Relaxed surfaces of NaYCa2Te4 (P2/m)

Miller indices refer to the conventional cell with roughly a = 7.8 Å, b = 4.5 Å, c = 7.8 Å, beta = 109.5°. A slab's termination, or an adsorbate's site, needn't be the most stable one. Unless it was free, the lattice is the bulk crystal's, which may come from another functional.

A (111) slab (8 Ca, 4 Na, 16 Te and 4 Y atoms), relaxed in r2SCAN+rVV10:
32
Lattice="8.8625 0 0 0.0964 8.9119 0 0 0 24.8634" pbc="T T F"
Te 4.498 4.386 7.381
Te 8.827 0.119 7.536
Te 8.871 4.435 7.659
Na 6.706 6.687 7.749
Te 4.465 0.077 7.755
Ca 2.238 2.273 7.839
Ca 2.289 6.676 7.767
Y 6.663 2.307 7.885
Na 4.475 4.51 10.679
Y 4.419 0.032 10.823
Ca 8.859 0.037 10.784
Ca 0.048 4.51 10.796
Te 2.263 2.219 10.921
Te 6.627 2.25 10.869
Te 2.318 6.754 10.892
Te 6.69 6.784 10.914
Te 0.019 0.015 13.95
Te 4.446 4.58 13.942
Te 4.391 0.044 13.972
Te 0.082 4.549 13.994
Y 2.29 6.767 14.04
Ca 6.661 2.289 14.067
Ca 6.712 6.761 14.079
Na 2.234 2.288 14.184
Ca 4.471 4.525 17.024
Y 8.908 4.491 16.978
Na 0.003 0.112 17.115
Ca 4.42 0.122 17.096
Te 2.244 6.721 17.109
Te 6.7 2.364 17.204
Te 6.744 6.679 17.327
Te 2.211 2.412 17.482

A (10-1) slab (6 Ca, 3 Na, 12 Te and 3 Y atoms), relaxed in r2SCAN+rVV10 with the first 8 atoms held:
24
Lattice="4.4573 0 0 0 8.9562 0 0 0 30.9861" pbc="T T F"
Te 2.229 2.264 13.9
Ca 0 0.05 13.955
Na 0 4.528 13.955
Te 2.229 6.791 14.01
Te 0 0.013 17.086
Ca 2.229 2.313 17.08
Te 0 4.613 17.074
Y 2.229 6.791 17.08
Te 2.229 6.659 7.596
Na 0 8.915 7.568
Te 2.229 2.279 7.737
Ca 0 4.497 7.712
Y 2.229 2.256 10.721
Ca 2.229 6.736 10.667
Te 0 0.078 10.84
Te 0 4.433 10.863
Ca 0 4.605 20.227
Te 2.229 6.789 20.225
Na 0 0.067 20.266
Te 2.229 2.355 20.269
Y 2.229 2.329 23.157
Ca 2.229 6.867 23.231
Te 0 4.503 23.549
Te 0 0.212 23.659
